Relaxed structures from a DFT study of an O vacancy near the interface of orthorhombic Hf0.5Zr0.5O2(100) on amorphous SiO2

They can include metastable forms and reference structures, such as a clean host or a free molecule. Learned potentials proposed many of the starting structures, and made any amorphous part.

A periodic cell (Hf50O347Si74Zr50, charge -1, net moment 1 μB), relaxed in HSE06:
521
Lattice="11.3553 11.343 0 -11.2586 11.343 0 0 0 25.8547" pbc="T T T"
O -1.617 7.958 0.025
O -0.167 10.231 0.009
O -1.549 19.316 0.029
O 2.917 5.953 0.142
O -4.559 12.387 0.131
O 2.957 17.329 0.13
O -0.035 21.575 0.068
O -6.335 7.614 0.229
O 4.965 7.624 0.242
O 6.801 12.384 0.197
O 0.363 6.779 0.332
O -4.035 8.825 0.271
O 7.275 8.845 0.253
O 9.372 13.219 0.281
O -6.158 15.513 0.327
O 0.429 18.133 0.311
O -8.833 10.911 0.381
O 2.375 10.901 0.368
O 4.961 15.467 0.393
Zr -2.183 4.109 0.961
Hf 1.117 4.976 0.981
Hf -7.722 9.277 1.042
Hf 3.536 9.288 1.045
Zr 2.41 13.137 0.98
Zr -8.825 13.154 0.972
Zr -2.098 15.462 1.008
Hf 1.181 16.335 0.967
Zr -0.029 8.614 1.201
Zr -4.474 10.712 1.226
Zr 0.045 19.917 1.227
Zr 4.68 5.799 1.298
Zr 6.835 10.661 1.308
Hf -0.977 11.977 1.321
Hf -5.239 14.086 1.276
Zr 4.701 17.16 1.3
Hf -3.076 7.379 1.415
Hf 10.52 11.94 1.444
Hf 5.952 14.111 1.365
Hf -3.024 18.738 1.406
O -2.56 10.668 1.822
O 8.799 10.758 1.762
O -6.983 12.996 1.772
O 4.269 12.961 1.777
O -0.388 3.703 1.853
O -4.712 6.174 1.865
O 1.844 8.451 1.881
O -0.29 15.168 1.915
O -4.673 17.602 1.909
O 1.931 19.823 1.887
O -5.968 10.094 2.387
O 5.288 10.094 2.403
O 0.919 12.453 2.428
O 7.725 14.66 2.436
O 0.932 1.091 2.464
O 2.024 3.392 2.454
O -3.596 14.711 2.463
O 2.087 14.722 2.462
O -2.417 5.594 2.598
O 3.173 5.586 2.62
O -1.395 7.915 2.569
O 3.209 16.927 2.626
O -2.389 16.987 2.632
O -1.368 19.29 2.573
O -7.138 7.912 2.658
O 4.136 7.931 2.666
O -0.306 10.233 2.681
O -4.755 12.377 2.727
O -0.222 21.576 2.703
O 6.506 12.361 2.762
O 0.701 6.131 2.947
O 7.473 8.752 2.942
O 0.752 17.578 2.948
O -3.813 8.602 3.01
O -8.277 10.784 3.035
O 2.981 10.778 3.001
O -5.988 15.448 2.955
O 5.323 15.405 2.989
O -1.514 1.632 3.107
O -1.517 13.014 3.057
Zr 0.258 2.852 3.622
Zr 2.41 7.327 3.608
Zr -6.642 11.876 3.594
Zr 4.612 11.851 3.603
Zr 0.297 14.174 3.597
Zr 2.474 18.686 3.616
Zr -4.253 5.119 3.653
Zr -2.05 9.691 3.725
Zr 9.27 9.709 3.725
Zr -4.214 16.473 3.657
Hf 1.21 10.899 3.942
Hf 3.441 4.088 3.995
Hf -1.005 6.302 4.021
Hf -5.649 8.598 3.958
Hf 5.639 8.6 3.955
Hf -10.036 10.891 3.986
Hf -3.316 13.174 4.026
Hf 7.994 13.158 4.024
Hf 3.465 15.426 4.01
Hf -0.955 17.651 4.03
O -0.958 4.247 4.533
O -5.481 6.533 4.476
O 5.829 6.559 4.489
O 1.25 8.803 4.495
O -3.198 11.116 4.544
O 8.114 11.116 4.54
O -7.731 13.345 4.464
O 3.571 13.347 4.474
O -0.906 15.604 4.546
O 1.324 20.158 4.514
O 0.52 1.288 5.028
O -6.232 10.358 5.017
O 5.067 10.354 5.019
O 0.55 12.621 5.023
O 2.769 5.821 5.105
O -1.728 8.088 5.068
O -3.962 14.918 5.074
O 7.348 14.908 5.058
O 2.808 17.165 5.108
O -1.681 19.448 5.06
O 1.69 3.556 5.233
O -2.834 5.827 5.225
O 1.73 14.892 5.236
O -2.788 17.181 5.244
O -7.349 8.088 5.268
O 3.947 8.093 5.269
O -0.595 10.381 5.271
O -5.067 12.65 5.337
O -0.535 21.729 5.279
O 6.259 12.644 5.36
O 0.202 6.542 5.713
O -4.337 8.834 5.679
O 6.975 8.837 5.661
O -8.822 11.105 5.721
O 2.479 11.103 5.691
O -6.558 15.622 5.703
O 4.74 15.616 5.709
O 0.245 17.895 5.729
O -2.075 13.385 5.75
O 9.231 13.382 5.754
Zr -2.196 4.088 6.298
Zr 4.577 6.358 6.275
Zr 0.079 8.639 6.258
Zr -4.449 10.899 6.278
Zr 6.859 10.893 6.286
Zr 2.358 13.139 6.273
Zr -8.94 13.153 6.278
Zr -2.145 15.44 6.296
Zr 4.627 17.691 6.275
Zr 0.131 19.985 6.271
Hf 1.37 5.142 6.648
Hf -3.181 7.437 6.589
Hf -7.648 9.69 6.606
Hf 3.644 9.696 6.6
Hf -0.895 11.983 6.605
Hf 10.419 11.987 6.608
Hf -3.136 18.784 6.592
Hf -5.397 14.24 6.661
Hf 5.905 14.233 6.661
Hf 1.413 16.484 6.652
O -4.881 6.255 7.114
O 1.921 8.587 7.133
O -4.835 17.608 7.122
O 1.974 19.934 7.14
O -0.359 4.002 7.174
O -2.633 10.859 7.187
O 8.678 10.864 7.186
O -7.123 13.115 7.195
O 4.179 13.111 7.192
O -0.313 15.352 7.185
O 0.829 1.153 7.589
O -1.41 7.973 7.643
O -5.9 10.254 7.649
O 5.399 10.256 7.644
O 0.869 12.493 7.586
O -1.364 19.321 7.644
O 3.144 5.68 7.682
O -3.631 14.798 7.725
O 7.673 14.794 7.719
O 3.191 17.022 7.684
O -2.532 5.706 7.843
O -0.273 10.233 7.823
O -0.222 21.579 7.829
O 1.991 3.413 7.94
O -7.035 8 7.871
O 4.268 8.003 7.87
O 2.035 14.755 7.944
O -2.485 17.055 7.851
O -4.736 12.524 7.983
O 6.566 12.522 7.995
O 0.762 6.289 8.335
O -3.782 8.588 8.326
O 7.521 8.604 8.321
O 0.811 17.636 8.341
O -1.53 1.781 8.422
O -8.231 10.846 8.37
O 3.066 10.851 8.361
O -1.484 13.123 8.421
O -6.012 15.332 8.416
O 5.294 15.329 8.419
Zr 0.182 2.9 8.944
Zr -4.366 5.239 8.908
Zr 2.5 7.449 8.871
Zr -2.081 9.754 8.879
Zr 9.228 9.758 8.882
Zr 0.227 14.244 8.946
Zr -4.315 16.584 8.91
Zr 2.551 18.793 8.875
Zr -6.513 12.001 8.955
Zr 4.788 12.001 8.955
Hf -10.079 10.84 9.142
Hf 1.22 10.841 9.138
Hf -1.092 6.438 9.174
Hf -1.043 17.782 9.178
Hf 3.428 4.056 9.346
Hf -5.599 8.725 9.283
Hf 5.704 8.727 9.28
Hf -3.324 13.292 9.348
Hf 7.982 13.29 9.35
Hf 3.473 15.399 9.345
O -5.597 6.633 9.686
O 5.711 6.637 9.688
O 1.22 8.79 9.653
O 1.27 20.133 9.658
O -0.982 4.376 9.828
O -0.933 15.722 9.834
O -2.994 11.301 9.98
O 8.315 11.302 9.983
O -7.71 13.333 9.999
O 3.594 13.333 9.998
O 0.658 1.236 10.095
O 0.699 12.578 10.095
O 2.74 5.848 10.249
O -1.698 8.177 10.23
O -6.127 10.491 10.239
O 5.174 10.491 10.237
O -1.651 19.522 10.231
O 2.787 17.19 10.252
O -2.886 5.993 10.398
O -0.585 10.4 10.359
O -3.949 15.073 10.412
O 7.358 15.071 10.408
O -2.838 17.338 10.403
O -0.534 21.745 10.364
O 3.897 8.224 10.548
O 1.615 3.563 10.63
O -7.408 8.224 10.552
O -5.054 12.821 10.634
O 6.253 12.82 10.639
O 1.661 14.905 10.632
O -4.279 8.983 10.942
O 7.026 8.984 10.941
O 0.016 6.578 11.006
O -6.589 15.674 11.047
O 4.717 15.674 11.047
O 0.064 17.924 11.011
O -2.141 2.237 11.142
O -9.028 10.867 11.12
O 2.277 10.867 11.115
O -2.092 13.581 11.141
Zr 4.462 6.429 11.44
Zr 0.129 8.689 11.439
Zr 4.51 17.771 11.442
Zr 0.178 20.033 11.443
Zr -2.258 4.301 11.489
Zr -9.076 12.913 11.51
Zr 2.226 12.913 11.508
Zr -2.211 15.645 11.493
Zr -4.566 10.99 11.679
Zr 6.737 10.989 11.681
Hf -1.282 11.775 11.659
Hf 10.022 11.774 11.663
Hf 1.234 5.286 11.844
Hf -3.07 7.582 11.827
Hf 1.28 16.629 11.848
Hf -3.024 18.927 11.829
Hf -5.35 14.414 12.106
Hf 5.956 14.413 12.106
O -4.918 6.407 12.151
O 6.388 6.406 12.152
O 1.815 8.266 12.288
Hf -7.955 9.525 12.315
Hf 3.35 9.523 12.306
O 1.863 19.615 12.296
O -0.438 4.012 12.514
O -0.394 15.356 12.521
O 0.27 1.504 12.591
O -2.855 11.154 12.598
O 8.448 11.153 12.6
O 0.318 12.849 12.592
O 3.006 5.84 12.824
O 3.051 17.189 12.825
O -1.415 8.208 12.877
O -0.349 10.355 12.94
O -1.367 19.551 12.879
O -0.306 21.699 12.945
O -2.523 5.83 12.987
O -7.799 12.356 12.976
O 3.504 12.361 12.973
O -2.477 17.175 12.992
O -6.143 10.421 13.081
O 5.159 10.422 13.076
O -5.182 12.637 13.134
O 6.12 12.638 13.139
O -6.684 7.766 13.18
O 4.621 7.767 13.175
O -3.807 15.183 13.23
O 7.502 15.181 13.225
O 1.894 3.286 13.279
O 1.938 14.638 13.277
Si 0.281 2.885 13.404
Si 0.327 14.228 13.409
O -4.012 8.314 13.524
O 7.291 8.316 13.524
Si -5.194 7.268 13.564
Si 6.111 7.269 13.563
O -6.728 14.78 13.572
O 4.578 14.786 13.57
O 0.804 5.866 13.767
Si -6.472 11.875 13.783
Si 4.828 11.874 13.78
O 0.85 17.215 13.77
Si -0.974 9.302 14.015
Si -0.93 20.644 14.019
Si -3.491 5.182 14.139
Si -3.445 16.528 14.144
O -8.596 9.881 14.185
O 2.71 9.877 14.175
Si 2.278 6.141 14.314
Si 2.324 17.492 14.317
Si 3.166 3.522 14.387
Si 3.213 14.875 14.382
O -4.813 6.053 14.609
O -4.768 17.398 14.61
O 0.305 8.748 14.814
O 0.35 20.096 14.82
O -0.275 2.681 14.857
O -0.227 14.018 14.862
O -2.103 9.61 15.133
O 9.197 9.6 15.136
O 2.895 4.906 15.166
O 2.528 7.458 15.189
Si 1.875 8.946 15.175
O 2.945 16.257 15.165
O 2.571 18.807 15.197
Si 1.919 20.296 15.184
O -6.497 12.029 15.411
O 4.796 12.024 15.408
O -2.619 5 15.484
O -8.384 13.717 15.496
O 2.918 13.725 15.486
O -2.575 16.349 15.491
O -10.908 11.646 15.987
O 0.403 11.638 15.985
Si -0.246 1.781 16.194
Si -0.2 13.112 16.198
Si -7.146 13.18 16.383
Si 4.15 13.182 16.373
O -1.798 7.36 16.456
O 5.125 14.483 16.547
O -1.734 18.698 16.466
Si -2.092 8.95 16.628
O -1.749 12.925 16.609
O 9.56 12.943 16.605
O -6.187 14.494 16.553
Si -2.044 20.285 16.632
Si -1.907 5.775 16.727
O 1.787 9.558 16.693
Si -1.856 17.113 16.737
O 1.825 20.911 16.703
O -0.51 5.024 17.058
Si 0.549 10.494 17.149
O -0.463 16.352 17.058
Si 0.586 21.849 17.155
O 0.549 2.653 17.297
O 0.592 13.981 17.305
O 7.792 9.13 17.436
O -3.511 9.157 17.435
O -0.849 9.678 17.389
O -3.756 14.406 17.35
O 7.548 14.395 17.377
O -0.814 21.033 17.394
Si -5.214 14.918 17.772
Si 6.085 14.909 17.774
O -7.562 12.733 17.892
O 3.714 12.747 17.878
Si -2.551 13.502 17.882
Si 8.771 13.507 17.89
Si -0.211 3.824 18.118
O -2.69 5.565 18.108
Si -0.171 15.153 18.122
O -2.63 16.908 18.124
O -5.16 16.493 18.169
O 6.133 16.488 18.156
O 0.848 11.326 18.506
O -10.485 11.351 18.51
O -1.547 3.101 18.717
O -3.149 12.269 18.713
O 8.205 12.258 18.722
O -1.511 14.432 18.714
Si -4.219 8.918 18.904
Si 7.094 8.894 18.91
Si -3.982 5.805 19.007
Si -3.919 17.133 19.034
O -5.695 14.09 19.066
O 5.591 14.08 19.066
O 5.484 9.048 19.201
O -5.831 9.064 19.195
O 0.687 4.336 19.329
O -3.995 7.377 19.288
O 7.323 7.362 19.32
O 0.722 15.667 19.337
Si -6.992 13.181 19.367
Si 4.283 13.181 19.354
O 1.308 6.89 19.7
O 1.368 18.217 19.695
O -3.507 9.949 19.921
O 7.822 9.929 19.912
Si 0.324 10.934 19.985
Si -2.801 11.396 20.024
Si 8.53 11.369 20.024
O 0.662 20.694 20.014
Si 0.39 22.266 19.994
O 0.596 9.363 20.067
O -1.23 11.203 20.132
O 4.729 11.859 20.14
O 10.097 11.189 20.199
O -6.523 11.883 20.176
O -3.854 5.051 20.421
Si 1.191 5.425 20.378
O -8.193 8.694 20.444
O 3.111 8.701 20.438
O -7.958 13.992 20.401
O 3.337 13.987 20.408
O -3.792 16.369 20.442
Si 1.221 16.759 20.384
Si 1.572 8.221 20.586
Si -6.589 8.789 20.627
Si 4.714 8.781 20.627
Si 1.623 19.556 20.57
O 2.66 5.079 20.918
O 2.676 16.405 20.952
O 1.052 11.774 21.136
O -10.208 11.725 21.153
O 5.124 15.672 21.248
O -3.267 12.221 21.298
O 8.023 12.18 21.297
O -6.159 15.655 21.273
O -6.061 7.441 21.355
O 5.232 7.438 21.368
Si 3.577 3.883 21.453
Si 3.612 15.217 21.463
O 0.212 5.509 21.669
O -6.223 9.931 21.716
O 5.08 9.935 21.707
Si 4.723 11.497 21.724
Si -4.648 15.916 21.738
Si 6.636 15.934 21.702
O 0.231 16.868 21.664
Si -6.528 11.506 21.758
O 1.069 7.931 22.101
O 1.091 19.292 22.081
O 7.291 14.574 22.249
O -3.999 14.572 22.319
O 3.301 11.737 22.387
O -7.958 11.763 22.408
Si 7.281 12.983 22.446
O 5.779 12.405 22.543
Si -3.96 12.974 22.525
Si -9.534 11.96 22.589
Si 1.729 11.98 22.573
O -5.465 12.372 22.601
O -4.782 5.743 22.837
Si 0.471 6.608 22.842
O -4.721 17.099 22.846
Si 0.504 17.968 22.832
Si -5.803 7.002 22.895
Si 5.5 7 22.907
O 3.333 3.653 23.041
O 3.409 14.974 23.056
O 1.389 2.088 23.176
O 1.426 13.46 23.156
O 4.121 6.65 23.65
O 4.167 18.013 23.636
O -0.882 6.744 23.703
O -10.048 10.883 23.695
O 1.199 10.907 23.671
O -0.843 18.104 23.701
O -5.088 8.183 23.759
O 6.188 8.204 23.766
O -3.078 12.671 23.829
O 8.117 12.722 23.807
O 1.691 17.57 23.833
O 1.643 6.202 23.855
Si 2.491 2.825 24.156
Si 2.53 14.16 24.159
Si 2.865 6.909 24.668
Si 2.908 18.277 24.65
O 3.301 13.027 24.987
O -7.95 13.066 24.985
O 2.701 8.435 25.164
O 2.756 19.801 25.155
Si -1.091 6.426 25.298
Si -5.4 8.642 25.258
Si 5.887 8.66 25.27
Si -10.147 11.072 25.282
Si 1.068 11.095 25.256
Si 7.982 13.227 25.31
Si -1.048 17.773 25.294
Si -3.008 12.934 25.439
O 1.872 3.553 25.521
O 1.91 14.898 25.52
O -0.602 4.788 25.555
O -6.091 10.061 25.612
O -0.54 16.145 25.556
O 5.209 10.081 25.651
O -3.525 14.513 25.727
O 7.495 14.727 25.662
O 0.602 1.192 25.795
O -2.645 5.872 25.839
O 0.547 12.559 25.759
O -2.598 17.235 25.844
